Relaxed structures from a DFT study of an adlayer of NH2 on Al/Sc-terminated Al3Sc(111)

They can include metastable forms and reference structures, such as a clean host or a free molecule. Learned potentials proposed many of the starting structures, and made any amorphous part.

A slab (Al48H26N13Sc16), relaxed in rev-vdW-DF2 with the first 32 atoms held:
103
Lattice="11.5808 0 0 -5.7904 10.0292 0 0 0 25" pbc="T T F"
Sc 0 0 6
Al 2.895 0 6
Sc 5.79 0 6
Al 8.686 0 6
Al -1.448 2.507 6
Al 1.448 2.507 6
Al 4.343 2.507 6
Al 7.238 2.507 6
Sc -2.895 5.015 6
Al 0 5.015 6
Sc 2.895 5.015 6
Al 5.79 5.015 6
Al -4.343 7.522 6
Al -1.448 7.522 6
Al 1.448 7.522 6
Al 4.343 7.522 6
Al 1.448 0.836 8.364
Al 4.343 0.836 8.364
Al 7.238 0.836 8.364
Al 10.133 0.836 8.364
Sc 0 3.343 8.364
Al 2.895 3.343 8.364
Sc 5.79 3.343 8.364
Al 8.686 3.343 8.364
Al -1.448 5.85 8.364
Al 1.448 5.85 8.364
Al 4.343 5.85 8.364
Al 7.238 5.85 8.364
Sc -2.895 8.358 8.364
Al 0 8.358 8.364
Sc 2.895 8.358 8.364
Al 5.79 8.358 8.364
Al 0.009 1.641 10.745
Sc 2.875 1.642 10.691
Al 5.816 1.609 10.679
Sc 8.667 1.719 10.731
Al -1.505 4.208 10.68
Al 1.464 4.171 10.743
Al 4.302 4.196 10.739
Al -2.906 6.644 10.716
Al 2.911 6.639 10.694
Sc 0.016 6.686 10.74
Al -4.418 9.187 10.729
Al -1.411 9.218 10.703
Al 1.416 9.188 10.721
Al 7.223 4.24 10.77
Al 4.34 9.212 10.764
Sc 5.746 6.682 10.884
Al 4.417 2.586 12.833
Al 8.739 0.038 12.902
Al -1.433 2.684 12.927
Al 0.095 4.958 12.948
Al -1.531 7.485 12.93
Al -2.774 9.975 12.932
Al 7.094 2.5 13.002
Al 1.507 7.612 13.008
Al -4.296 7.675 13.002
Al 1.401 2.461 13.135
Sc -0.018 0.03 13.235
Sc 2.882 4.975 13.171
Sc -2.852 5.055 13.212
Sc 0.017 10.022 13.202
Al 4.165 7.552 13.292
Al 5.834 5.019 13.403
N 3.124 2.787 14.291
N 9.625 0.313 14.547
N 9.586 3.375 14.637
N 1.062 5.106 14.637
N -1.751 6.64 14.636
N 0.844 8.395 14.646
N 0.689 1.589 14.733
N 6.784 1.58 14.683
H 2.938 1.87 14.701
N -4.771 8.481 14.684
N -1.85 9.999 14.663
N 4.428 4.992 14.776
N 7.208 5.183 14.811
H 9.628 1.201 15.052
H 3.159 3.439 15.082
H 7.523 1.121 15.226
H -0.109 2.004 15.22
H 8.803 3.025 15.201
H 1.102 5.98 15.173
H -0.999 6.181 15.159
N 4.047 7.645 15.25
H 0.08 7.995 15.197
H -4.03 8.921 15.238
H -1.83 9.117 15.187
H 3.785 9.543 15.189
H 4.146 0.717 15.335
H 6.106 1.987 15.337
H -1.345 3.862 15.262
H 1.033 4.323 15.301
H 4.528 5.884 15.291
H -2.5 6.883 15.291
H 6.195 7.968 15.321
H 1.555 8.763 15.286
H 1.287 1.157 15.448
H 4.693 4.232 15.416
H 7.089 6.037 15.368
H 7.175 4.402 15.477
H 3.193 7.275 15.672
H 4.569 8.133 15.98

A slab (Al48H28N14Sc16), relaxed in rev-vdW-DF2 with the first 32 atoms held:
106
Lattice="11.5808 0 0 -5.7904 10.0292 0 0 0 25" pbc="T T F"
Sc 0 0 6
Al 2.895 0 6
Sc 5.79 0 6
Al 8.686 0 6
Al -1.448 2.507 6
Al 1.448 2.507 6
Al 4.343 2.507 6
Al 7.238 2.507 6
Sc -2.895 5.015 6
Al 0 5.015 6
Sc 2.895 5.015 6
Al 5.79 5.015 6
Al -4.343 7.522 6
Al -1.448 7.522 6
Al 1.448 7.522 6
Al 4.343 7.522 6
Al 1.448 0.836 8.364
Al 4.343 0.836 8.364
Al 7.238 0.836 8.364
Al 10.133 0.836 8.364
Sc 0 3.343 8.364
Al 2.895 3.343 8.364
Sc 5.79 3.343 8.364
Al 8.686 3.343 8.364
Al -1.448 5.85 8.364
Al 1.448 5.85 8.364
Al 4.343 5.85 8.364
Al 7.238 5.85 8.364
Sc -2.895 8.358 8.364
Al 0 8.358 8.364
Sc 2.895 8.358 8.364
Al 5.79 8.358 8.364
Al 0.027 1.609 10.708
Al 5.825 1.636 10.69
Sc 2.982 1.695 10.739
Al 1.502 4.224 10.68
Al 4.345 4.208 10.732
Al 7.259 4.221 10.696
Al -2.904 6.642 10.687
Sc -0.029 6.655 10.738
Al 2.92 6.682 10.733
Al -1.444 9.209 10.694
Al 1.465 9.17 10.737
Al 4.341 9.21 10.721
Al -1.492 4.141 10.764
Sc 5.769 6.737 10.777
Al -4.343 9.242 10.751
Sc 8.738 1.633 10.926
Al 1.272 2.51 12.814
Al 7.08 2.559 12.864
Al -1.593 7.464 12.912
Al 1.401 7.555 12.902
Al 0.055 4.925 13.013
Al 5.853 5.01 12.952
Al -4.341 7.67 12.954
Al 4.277 7.376 13.134
Al -2.824 9.984 13.131
Sc -0.053 9.968 13.066
Sc 11.503 0.016 13.188
Al 4.277 2.631 13.171
Sc 2.846 4.982 13.215
Sc 8.638 5.043 13.196
Al 8.556 0.38 13.531
Al -1.371 2.602 13.497
N 1.772 1.136 14.191
N 3.841 8.947 14.268
N 5.865 2.241 14.373
N -1.899 6.642 14.625
N 0.872 8.272 14.578
H 2.513 1.704 14.655
N 0.962 5.182 14.712
N 6.762 5.211 14.65
N 3.977 6.256 14.716
N 6.677 8.385 14.682
N -1.633 9.845 14.72
N 3.411 3.292 14.831
N 9.269 3.674 14.85
H 3.079 8.462 14.764
H 1.212 0.786 14.981
N -0.715 1.363 14.973
H 5.799 1.401 14.971
H 5.908 3.027 15.034
H 4.476 9.22 15.038
H 0.067 7.866 15.062
H 2.466 3.496 15.167
H 4.73 5.747 15.187
H 1.026 6.08 15.207
H 6.783 6.1 15.159
H -1.178 6.169 15.181
H -1.614 8.956 15.227
H 1.256 9.029 15.165
H 7.163 4.501 15.269
H -2.634 6.973 15.258
H 5.991 7.895 15.27
H -4.176 8.75 15.306
H 4.008 0.555 15.416
N 8.03 0.684 15.403
H 8.696 3.016 15.392
H 0.812 4.448 15.416
H 3.305 6.563 15.43
H 10.013 1.256 15.537
H -0.071 1.928 15.539
H 4.041 3.698 15.53
H -1.684 4.124 15.527
H 7.475 1.433 15.812
H 8.481 0.19 16.18

A slab (Al48H28N14Sc16), relaxed in rev-vdW-DF2 with the first 32 atoms held:
106
Lattice="11.5808 0 0 -5.7904 10.0292 0 0 0 25" pbc="T T F"
Sc 0 0 6
Al 2.895 0 6
Sc 5.79 0 6
Al 8.686 0 6
Al -1.448 2.507 6
Al 1.448 2.507 6
Al 4.343 2.507 6
Al 7.238 2.507 6
Sc -2.895 5.015 6
Al 0 5.015 6
Sc 2.895 5.015 6
Al 5.79 5.015 6
Al -4.343 7.522 6
Al -1.448 7.522 6
Al 1.448 7.522 6
Al 4.343 7.522 6
Al 1.448 0.836 8.364
Al 4.343 0.836 8.364
Al 7.238 0.836 8.364
Al 10.133 0.836 8.364
Sc 0 3.343 8.364
Al 2.895 3.343 8.364
Sc 5.79 3.343 8.364
Al 8.686 3.343 8.364
Al -1.448 5.85 8.364
Al 1.448 5.85 8.364
Al 4.343 5.85 8.364
Al 7.238 5.85 8.364
Sc -2.895 8.358 8.364
Al 0 8.358 8.364
Sc 2.895 8.358 8.364
Al 5.79 8.358 8.364
Al -1.422 9.212 10.649
Al -0.033 1.627 10.747
Sc 2.947 1.684 10.704
Al 5.839 1.657 10.656
Al 1.504 4.192 10.694
Al 4.306 4.215 10.719
Al 7.281 4.222 10.746
Al -2.888 6.679 10.699
Al -4.418 9.246 10.689
Al 4.345 9.236 10.714
Al -1.486 4.148 10.752
Sc -0.021 6.638 10.762
Al 2.902 6.701 10.841
Sc 5.777 6.737 10.753
Al 1.469 9.165 10.762
Sc 8.669 1.681 10.898
Al 1.367 2.396 12.865
Al 0.105 4.795 12.947
Al 5.933 4.991 12.907
Al -1.526 7.565 12.92
Al -2.837 9.969 12.882
Al 4.455 2.591 12.965
Al -4.338 7.734 12.952
Sc -0.079 10.018 13.007
Al 8.482 0.036 13.12
Al 4.368 7.258 13.135
Al 1.288 7.402 13.092
Sc 2.896 4.866 13.239
Sc -2.829 5.169 13.162
Sc 11.498 0.047 13.335
Al 7.101 2.584 13.265
Al 10.003 2.525 13.429
N 3.799 8.801 14.134
N 3.993 0.024 14.548
N 1.361 1.44 14.533
N 6.929 5.38 14.502
N 7.221 0.108 14.589
N 3.773 3.198 14.648
N -1.876 6.845 14.636
N -1.939 3.921 14.744
N 0.999 4.652 14.669
N 4.081 6.149 14.721
H 2.994 8.364 14.659
N 6.667 8.436 14.697
H 2.213 0.994 14.888
H 4.349 9.188 14.919
N 10.296 1.215 14.957
H 6.871 6.258 15.02
N 1.434 7.471 15.027
H 4.158 0.863 15.119
H 7.038 0.972 15.107
H 1.019 3.725 15.103
H 7.001 4.561 15.142
H 4.892 5.663 15.114
H -1.736 9.219 15.141
H 2.991 2.78 15.154
N 7.004 2.776 15.244
H -1.1 4.247 15.228
H -1.179 6.379 15.222
H -2.659 7.124 15.231
H 1.496 9.336 15.225
H 9.364 0.94 15.297
H 0.757 1.593 15.341
H 4.364 3.698 15.315
H 6.007 7.95 15.32
H -4.201 8.874 15.289
H 8.91 3.763 15.442
H 0.852 5.334 15.416
H 3.606 6.606 15.504
H 1.807 6.661 15.518
H 0.556 7.725 15.492
H 6.073 2.623 15.642
H -0.921 1.809 15.712
H 7.686 2.452 15.936

A slab (Al48H28N14Sc16), relaxed in rev-vdW-DF2 with the first 32 atoms held:
106
Lattice="11.5808 0 0 -5.7904 10.0292 0 0 0 25" pbc="T T F"
Sc 0 0 6
Al 2.895 0 6
Sc 5.79 0 6
Al 8.686 0 6
Al -1.448 2.507 6
Al 1.448 2.507 6
Al 4.343 2.507 6
Al 7.238 2.507 6
Sc -2.895 5.015 6
Al 0 5.015 6
Sc 2.895 5.015 6
Al 5.79 5.015 6
Al -4.343 7.522 6
Al -1.448 7.522 6
Al 1.448 7.522 6
Al 4.343 7.522 6
Al 1.448 0.836 8.364
Al 4.343 0.836 8.364
Al 7.238 0.836 8.364
Al 10.133 0.836 8.364
Sc 0 3.343 8.364
Al 2.895 3.343 8.364
Sc 5.79 3.343 8.364
Al 8.686 3.343 8.364
Al -1.448 5.85 8.364
Al 1.448 5.85 8.364
Al 4.343 5.85 8.364
Al 7.238 5.85 8.364
Sc -2.895 8.358 8.364
Al 0 8.358 8.364
Sc 2.895 8.358 8.364
Al 5.79 8.358 8.364
Al 0.026 1.608 10.707
Al 5.825 1.635 10.69
Sc 2.981 1.694 10.738
Al 1.501 4.223 10.681
Al 4.345 4.208 10.732
Al 7.259 4.221 10.696
Al -2.905 6.642 10.687
Sc -0.029 6.656 10.737
Al 2.92 6.681 10.734
Al -1.444 9.208 10.694
Al 1.465 9.17 10.737
Al 4.34 9.209 10.721
Al -1.493 4.141 10.764
Sc 5.768 6.738 10.777
Al -4.344 9.241 10.751
Sc 8.738 1.633 10.924
Al 1.271 2.51 12.813
Al 7.082 2.56 12.864
Al -1.593 7.462 12.912
Al 1.4 7.555 12.902
Al 0.054 4.925 13.012
Al 5.851 5.011 12.951
Al -4.341 7.669 12.954
Al 4.277 7.376 13.134
Al -2.824 9.983 13.131
Sc -0.053 9.968 13.067
Sc 11.501 0.015 13.187
Al 4.275 2.632 13.17
Sc 2.845 4.981 13.216
Sc 8.636 5.043 13.195
Al 8.555 0.378 13.526
Al -1.372 2.601 13.494
N 1.771 1.136 14.19
N 3.84 8.947 14.267
N 5.861 2.244 14.37
N 6.761 5.211 14.649
N -1.9 6.64 14.625
N 0.869 8.269 14.578
H 2.509 1.702 14.659
N 0.96 5.181 14.711
N 3.976 6.256 14.716
N 6.677 8.386 14.682
N -1.633 9.847 14.721
N 3.409 3.292 14.83
N 9.266 3.671 14.848
H 3.079 8.461 14.763
H 1.207 0.783 14.976
N -0.717 1.36 14.973
H 5.794 1.405 14.968
H 5.906 3.031 15.028
H 4.474 9.221 15.038
H 0.067 7.86 15.065
H 2.464 3.489 15.169
H 4.729 5.747 15.188
H 1.026 6.078 15.208
H 6.783 6.101 15.155
H -1.18 6.167 15.181
H -1.612 8.958 15.228
H 1.256 9.024 15.166
H 7.165 4.502 15.267
H -2.636 6.971 15.258
H 5.991 7.897 15.271
H -4.175 8.75 15.305
H 4.005 0.557 15.417
N 8.027 0.685 15.397
H 8.698 3.007 15.389
H 0.81 4.446 15.415
H 3.306 6.566 15.431
H 10.01 1.254 15.534
H -0.076 1.926 15.54
H 4.039 3.698 15.531
H -1.686 4.12 15.526
H 7.465 1.429 15.804
H 8.469 0.187 16.176

A slab (Al48H28N14Sc16), relaxed in rev-vdW-DF2 with the first 32 atoms held:
106
Lattice="11.5808 0 0 -5.7904 10.0292 0 0 0 25" pbc="T T F"
Sc 0 0 6
Al 2.895 0 6
Sc 5.79 0 6
Al 8.686 0 6
Al -1.448 2.507 6
Al 1.448 2.507 6
Al 4.343 2.507 6
Al 7.238 2.507 6
Sc -2.895 5.015 6
Al 0 5.015 6
Sc 2.895 5.015 6
Al 5.79 5.015 6
Al -4.343 7.522 6
Al -1.448 7.522 6
Al 1.448 7.522 6
Al 4.343 7.522 6
Al 1.448 0.836 8.364
Al 4.343 0.836 8.364
Al 7.238 0.836 8.364
Al 10.133 0.836 8.364
Sc 0 3.343 8.364
Al 2.895 3.343 8.364
Sc 5.79 3.343 8.364
Al 8.686 3.343 8.364
Al -1.448 5.85 8.364
Al 1.448 5.85 8.364
Al 4.343 5.85 8.364
Al 7.238 5.85 8.364
Sc -2.895 8.358 8.364
Al 0 8.358 8.364
Sc 2.895 8.358 8.364
Al 5.79 8.358 8.364
Al -0.014 1.625 10.692
Sc 2.859 1.651 10.731
Al 5.811 1.66 10.75
Al -1.462 4.215 10.736
Al 1.458 4.213 10.7
Al 7.239 4.2 10.699
Al -2.888 6.622 10.684
Sc 0.05 6.695 10.702
Al 2.966 6.661 10.748
Al -1.404 9.241 10.68
Al 1.427 9.201 10.739
Sc 8.658 1.692 10.796
Al 4.35 4.191 10.768
Sc 5.824 6.714 10.796
Al -4.399 9.17 10.784
Al 4.357 9.21 10.771
Al -1.666 7.513 12.797
Al 1.285 2.494 12.912
Al 4.285 2.5 12.905
Al -1.453 2.68 12.959
Al 5.679 5.145 13.014
Al 1.394 7.552 13.019
Al -2.833 9.914 12.992
Al 2.988 9.965 13.011
Sc 2.841 4.935 13.137
Sc -0.029 0.058 13.211
Al 7.168 2.345 13.152
Al 0.066 4.982 13.157
Sc 8.631 5.026 13.161
Sc -0.018 9.948 13.232
Al 7.202 7.556 13.427
Al 3.741 7.6 14.034
N 6.696 3.969 14.217
N -1.18 6.19 14.208
N 4.612 5.908 14.542
N 9.751 0.431 14.618
N 1.032 1.666 14.623
N 3.704 3.187 14.605
H -0.364 6.684 14.607
N 3.883 0.088 14.688
N 6.857 1.254 14.739
N 9.549 3.436 14.679
N 0.647 8.297 14.711
H 6.018 3.493 14.818
N 1.282 4.949 14.758
N 6.458 8.729 14.821
H 7.343 4.386 14.912
H 9.712 1.373 15.017
H 2.878 2.754 15.031
H -1.718 5.879 15.029
N 7.853 6.32 14.966
H 5.35 6.323 15.126
H 7.628 0.776 15.213
H 3.911 0.963 15.223
H 1.722 1.128 15.157
H 4.068 5.34 15.213
H 0.289 1.959 15.264
H 8.832 3.005 15.277
H -1.309 3.812 15.304
H 1.271 4.102 15.335
H -0.205 8.265 15.281
H 6.161 1.511 15.449
H 4.309 3.479 15.38
H 1.259 5.763 15.386
H 1.415 8.511 15.354
H -4.366 9.104 15.406
H -1.967 9.341 15.356
H 4.213 9.814 15.37
H -3.125 6.962 15.496
H 5.73 8.409 15.481
H 7.081 6.137 15.618
N 3.627 7.953 15.922
H 3.12 8.705 16.391
H 3.61 7.152 16.558

A slab (Al48H32N16Sc16), relaxed in rev-vdW-DF2 with the first 32 atoms held:
112
Lattice="11.5808 0 0 -5.7904 10.0292 0 0 0 25" pbc="T T F"
Sc 0 0 6
Al 2.895 0 6
Sc 5.79 0 6
Al 8.686 0 6
Al -1.448 2.507 6
Al 1.448 2.507 6
Al 4.343 2.507 6
Al 7.238 2.507 6
Sc -2.895 5.015 6
Al 0 5.015 6
Sc 2.895 5.015 6
Al 5.79 5.015 6
Al -4.343 7.522 6
Al -1.448 7.522 6
Al 1.448 7.522 6
Al 4.343 7.522 6
Al 1.448 0.836 8.364
Al 4.343 0.836 8.364
Al 7.238 0.836 8.364
Al 10.133 0.836 8.364
Sc 0 3.343 8.364
Al 2.895 3.343 8.364
Sc 5.79 3.343 8.364
Al 8.686 3.343 8.364
Al -1.448 5.85 8.364
Al 1.448 5.85 8.364
Al 4.343 5.85 8.364
Al 7.238 5.85 8.364
Sc -2.895 8.358 8.364
Al 0 8.358 8.364
Sc 2.895 8.358 8.364
Al 5.79 8.358 8.364
Sc 8.677 1.701 10.634
Al 5.81 1.659 10.653
Al 1.496 4.184 10.747
Al -2.879 6.687 10.686
Al -1.433 9.227 10.682
Al 1.392 9.175 10.683
Al 4.364 9.258 10.666
Al -0.024 1.64 10.75
Sc 2.883 1.712 10.759
Al -1.433 4.152 10.797
Al 4.373 4.162 10.833
Al 7.254 4.153 10.834
Al 2.89 6.629 10.758
Sc 5.829 6.677 10.846
Al -4.365 9.209 10.753
Sc 0.046 6.595 10.912
Al 2.822 10.018 12.716
Al -1.505 7.615 12.829
Al 2.963 0.029 12.896
Al 4.179 7.64 12.85
Al 7.628 2.422 13.146
Al 1.068 2.478 13.072
Al 4.31 2.566 13.072
Sc -2.892 5.184 13.1
Sc 5.774 0.103 13.22
Al 5.814 5.136 13.242
Al 7.144 7.677 13.183
Sc 11.437 0.013 13.267
Sc 2.871 4.94 13.279
Al 1.428 7.711 13.309
Al 0.044 4.895 13.495
N 5.944 2.162 13.928
N -2.729 7.421 14.343
N 3.105 7.626 14.486
N 3.872 0.164 14.636
N 3.297 3.097 14.609
N 1.145 1.27 14.683
N 7.166 5.085 14.718
N 4.537 5.385 14.713
N 8.628 2.745 14.826
N -1.386 5.123 14.788
N 6.269 8.326 14.775
N 0.483 8.529 14.818
H 1.922 0.635 14.92
Al -1.108 2.292 14.902
H 2.509 2.499 14.876
N 1.394 5.3 14.903
H -2.863 8.285 14.876
H 5.888 2.182 14.955
H -2.731 6.655 15.03
H 3.206 8.507 14.998
H 3.854 1.065 15.127
H 8.491 3.711 15.148
H 4.828 6.268 15.136
N 10.128 0.446 15.197
H -1.08 6.006 15.213
H 3.067 6.845 15.151
H 5.363 8.052 15.16
H 6.837 4.306 15.297
H 6.982 5.929 15.273
H -0.311 8.061 15.273
H -1.649 9.478 15.313
H 9.131 0.313 15.393
H 4.766 4.69 15.431
H 1.179 6.141 15.449
H 8.128 2.178 15.536
H 3.717 3.428 15.481
H -4.789 8.766 15.542
H 0.851 1.672 15.599
H -1.361 4.476 15.59
H 1.545 4.537 15.572
H 1.114 8.835 15.568
H 10.661 0.016 15.962
N -0.44 2.854 16.561
H 6.18 0.614 16.842
H 0.095 3.682 16.812
N 6.936 1.231 17.157
H -0.798 2.421 17.414
H 7.545 0.665 17.755
H 6.507 1.934 17.767

A slab (Al48H32N16Sc16), relaxed in rev-vdW-DF2 with the first 32 atoms held:
112
Lattice="11.5808 0 0 -5.7904 10.0292 0 0 0 25" pbc="T T F"
Sc 0 0 6
Al 2.895 0 6
Sc 5.79 0 6
Al 8.686 0 6
Al -1.448 2.507 6
Al 1.448 2.507 6
Al 4.343 2.507 6
Al 7.238 2.507 6
Sc -2.895 5.015 6
Al 0 5.015 6
Sc 2.895 5.015 6
Al 5.79 5.015 6
Al -4.343 7.522 6
Al -1.448 7.522 6
Al 1.448 7.522 6
Al 4.343 7.522 6
Al 1.448 0.836 8.364
Al 4.343 0.836 8.364
Al 7.238 0.836 8.364
Al 10.133 0.836 8.364
Sc 0 3.343 8.364
Al 2.895 3.343 8.364
Sc 5.79 3.343 8.364
Al 8.686 3.343 8.364
Al -1.448 5.85 8.364
Al 1.448 5.85 8.364
Al 4.343 5.85 8.364
Al 7.238 5.85 8.364
Sc -2.895 8.358 8.364
Al 0 8.358 8.364
Sc 2.895 8.358 8.364
Al 5.79 8.358 8.364
Sc 8.677 1.701 10.633
Al 5.81 1.659 10.653
Al 1.497 4.184 10.746
Al -2.879 6.687 10.686
Al -1.433 9.228 10.682
Al 1.392 9.175 10.683
Al 4.364 9.258 10.666
Al -0.024 1.64 10.75
Sc 2.883 1.713 10.759
Al -1.433 4.152 10.797
Al 4.373 4.162 10.834
Al 7.255 4.154 10.834
Al 2.89 6.63 10.758
Sc 5.829 6.677 10.846
Al -4.365 9.209 10.753
Sc 0.047 6.595 10.912
Al 2.822 10.019 12.716
Al -1.504 7.615 12.829
Al 2.963 0.029 12.895
Al 4.179 7.641 12.85
Al 7.627 2.423 13.145
Al 1.069 2.48 13.071
Al 4.311 2.567 13.073
Sc -2.891 5.184 13.101
Sc 5.773 0.103 13.218
Al 5.814 5.137 13.242
Al 7.144 7.677 13.183
Sc 11.438 0.014 13.266
Sc 2.872 4.94 13.279
Al 1.43 7.712 13.309
Al 0.044 4.897 13.496
N 5.945 2.16 13.929
N -2.73 7.421 14.342
N 3.106 7.631 14.487
N 3.871 0.164 14.636
N 3.3 3.099 14.611
N 1.146 1.273 14.682
N 7.166 5.085 14.718
N 4.537 5.389 14.712
N 8.63 2.747 14.822
N -1.385 5.125 14.789
N 6.269 8.328 14.774
N 0.482 8.53 14.815
H 1.923 0.638 14.919
Al -1.106 2.296 14.9
H 2.511 2.501 14.877
N 1.395 5.303 14.902
H -2.862 8.285 14.875
H 5.889 2.177 14.956
H -2.731 6.656 15.03
H 3.207 8.512 14.998
H 3.855 1.063 15.129
H 8.491 3.711 15.147
H 4.829 6.272 15.135
N 10.13 0.45 15.195
H -1.078 6.007 15.214
H 3.068 6.851 15.152
H 5.364 8.055 15.16
H 6.835 4.305 15.296
H 6.982 5.928 15.274
H -0.311 8.062 15.273
H -1.647 9.477 15.311
H 9.133 0.319 15.394
H 4.762 4.695 15.431
H 1.181 6.144 15.448
H 8.134 2.175 15.531
H 3.726 3.423 15.483
H -4.788 8.768 15.541
H 0.853 1.675 15.597
H -1.361 4.478 15.592
H 1.551 4.541 15.571
H 1.108 8.85 15.564
H 10.663 0.021 15.96
N -0.441 2.858 16.56
H 0.099 3.683 16.812
H 6.191 0.636 16.896
N 6.985 1.226 17.167
H -0.793 2.421 17.413
H 7.593 0.646 17.753
H 6.61 1.958 17.78

A slab (Al48H32N16Sc16), relaxed in rev-vdW-DF2 with the first 32 atoms held:
112
Lattice="11.5808 0 0 -5.7904 10.0292 0 0 0 25" pbc="T T F"
Sc 0 0 6
Al 2.895 0 6
Sc 5.79 0 6
Al 8.686 0 6
Al -1.448 2.507 6
Al 1.448 2.507 6
Al 4.343 2.507 6
Al 7.238 2.507 6
Sc -2.895 5.015 6
Al 0 5.015 6
Sc 2.895 5.015 6
Al 5.79 5.015 6
Al -4.343 7.522 6
Al -1.448 7.522 6
Al 1.448 7.522 6
Al 4.343 7.522 6
Al 1.448 0.836 8.364
Al 4.343 0.836 8.364
Al 7.238 0.836 8.364
Al 10.133 0.836 8.364
Sc 0 3.343 8.364
Al 2.895 3.343 8.364
Sc 5.79 3.343 8.364
Al 8.686 3.343 8.364
Al -1.448 5.85 8.364
Al 1.448 5.85 8.364
Al 4.343 5.85 8.364
Al 7.238 5.85 8.364
Sc -2.895 8.358 8.364
Al 0 8.358 8.364
Sc 2.895 8.358 8.364
Al 5.79 8.358 8.364
Al -0.006 1.659 10.698
Al 5.785 1.659 10.698
Al -1.458 4.163 10.738
Al 1.443 4.162 10.744
Al 4.332 4.163 10.738
Al 7.234 4.162 10.743
Al -2.901 6.673 10.698
Al 2.889 6.674 10.698
Al -4.353 9.178 10.738
Al -1.452 9.177 10.744
Al 1.437 9.178 10.738
Al 4.339 9.177 10.743
Sc 2.891 1.626 10.772
Sc 8.681 1.626 10.771
Sc -0.005 6.64 10.772
Sc 5.786 6.64 10.771
Al -1.483 2.603 13.006
Al 1.468 2.598 13.005
Al 4.308 2.604 13.007
Al 7.256 2.598 13.004
Al -4.379 7.618 13.005
Al -1.427 7.612 13.006
Al 1.412 7.619 13.006
Al 4.36 7.613 13.004
Sc -0.013 0.065 13.06
Sc 5.778 0.066 13.059
Sc -2.908 5.08 13.06
Sc 2.883 5.081 13.06
Al 2.883 0.11 13.231
Al 8.673 0.109 13.231
Al -0.014 5.124 13.231
Al 5.777 5.123 13.231
N -0.008 2.43 14.315
N 5.782 2.429 14.317
N -2.905 7.444 14.314
N 2.886 7.444 14.317
N 2.887 2.861 14.411
N 8.677 2.862 14.409
N -0.009 7.875 14.411
N 5.781 7.877 14.409
N 1.519 0.136 14.743
N 4.248 0.131 14.739
N 7.309 0.136 14.744
N 10.039 0.133 14.741
N 1.352 5.145 14.739
N 7.143 5.147 14.74
N -1.378 5.152 14.744
N 4.413 5.151 14.746
H -0.006 1.575 14.889
H 5.785 1.573 14.891
H -2.903 6.589 14.888
H 2.891 6.588 14.891
H 2.888 2.04 15.023
H 8.674 2.039 15.019
H -0.01 3.185 15.01
H 5.782 3.184 15.011
H -0.004 7.054 15.024
H 5.783 7.054 15.019
H -2.904 8.199 15.008
H 2.889 8.199 15.011
H 2.884 3.662 15.05
H 8.675 3.662 15.051
H -0.013 8.676 15.051
H 5.779 8.676 15.051
H 1.619 0.932 15.383
H 4.154 0.931 15.373
H 7.409 0.93 15.386
H 9.943 0.933 15.374
H -1.272 4.345 15.366
H 1.247 4.341 15.365
H 4.518 4.343 15.366
H 7.039 4.343 15.366
H -1.276 5.948 15.382
H 1.26 5.945 15.374
H 4.516 5.946 15.385
H 7.048 5.947 15.375
H -4.167 9.357 15.364
H -1.649 9.357 15.366
H 1.623 9.356 15.363
H 4.143 9.359 15.368

A slab (Al48H32N16Sc16), relaxed in rev-vdW-DF2 with the first 32 atoms held:
112
Lattice="11.5808 0 0 -5.7904 10.0292 0 0 0 25" pbc="T T F"
Sc 0 0 6
Al 2.895 0 6
Sc 5.79 0 6
Al 8.686 0 6
Al -1.448 2.507 6
Al 1.448 2.507 6
Al 4.343 2.507 6
Al 7.238 2.507 6
Sc -2.895 5.015 6
Al 0 5.015 6
Sc 2.895 5.015 6
Al 5.79 5.015 6
Al -4.343 7.522 6
Al -1.448 7.522 6
Al 1.448 7.522 6
Al 4.343 7.522 6
Al 1.448 0.836 8.364
Al 4.343 0.836 8.364
Al 7.238 0.836 8.364
Al 10.133 0.836 8.364
Sc 0 3.343 8.364
Al 2.895 3.343 8.364
Sc 5.79 3.343 8.364
Al 8.686 3.343 8.364
Al -1.448 5.85 8.364
Al 1.448 5.85 8.364
Al 4.343 5.85 8.364
Al 7.238 5.85 8.364
Sc -2.895 8.358 8.364
Al 0 8.358 8.364
Sc 2.895 8.358 8.364
Al 5.79 8.358 8.364
Al -0.01 1.684 10.726
Al 5.788 1.677 10.722
Al -1.489 4.188 10.692
Al 7.261 4.186 10.711
Al -2.903 6.657 10.656
Sc 0.021 6.667 10.693
Al 2.889 6.695 10.717
Sc 5.752 6.672 10.69
Sc 8.68 1.659 10.832
Al 1.448 4.152 10.764
Al 4.352 4.152 10.771
Al -4.368 9.177 10.776
Al -1.432 9.183 10.755
Al 1.447 9.207 10.759
Al 4.335 9.215 10.753
Sc 2.891 1.58 10.871
Al 7.017 7.55 12.93
Al -1.26 7.58 12.894
Al 0.02 5.053 12.971
Al 5.8 5.079 13.002
Al 4.308 7.603 13.034
Sc -0.059 0.131 13.12
Sc 5.813 0.109 13.117
Al 1.507 2.571 13.111
Al 4.266 2.573 13.126
Al -1.471 2.733 13.063
Al 7.239 2.728 13.079
Sc 2.902 5.099 13.071
Al 1.449 7.585 13.051
Al 8.67 0.111 13.295
Sc -2.846 5.316 13.383
Al -2.913 9.834 13.403
N -2.909 7.706 13.786
N -0.026 2.4 14.389
N 5.789 2.368 14.37
N 8.656 3.053 14.433
N 2.883 7.33 14.403
N -0.011 7.782 14.428
N 5.766 7.797 14.436
N 2.888 2.849 14.568
N 1.11 5.115 14.637
N 4.651 5.107 14.634
N 1.494 0.047 14.79
N 4.258 0.039 14.8
N 7.315 0.094 14.808
N 10.027 0.116 14.813
H -2.872 7.638 14.807
H 5.785 1.497 14.922
H -0.042 1.603 15.041
H 8.71 2.211 15.015
H -0.12 3.234 14.978
H 2.828 6.477 14.983
H -0.394 6.986 14.964
H 5.973 6.972 15.012
H 5.943 3.071 15.115
H 2.977 3.692 15.149
H 8.6 3.832 15.13
H 2.911 8.079 15.104
H 0.013 8.578 15.069
H 5.764 8.602 15.067
H 2.877 2.078 15.246
H 0.984 5.932 15.241
H 4.656 5.941 15.227
H 1.165 4.312 15.267
H 4.835 4.339 15.283
H 1.631 0.867 15.386
H 4.115 0.856 15.4
H 7.427 0.891 15.446
H -4.199 9.284 15.433
H -1.613 9.273 15.441
H 1.667 9.312 15.418
H 4.112 9.334 15.426
H 9.91 0.909 15.455
N -2.443 5.511 15.548
H -1.718 5.002 16.069
H -2.671 6.313 16.147
H 7.288 4.561 16.64
N 6.519 3.987 17.027
H 5.946 4.609 17.604
H 6.95 3.317 17.671
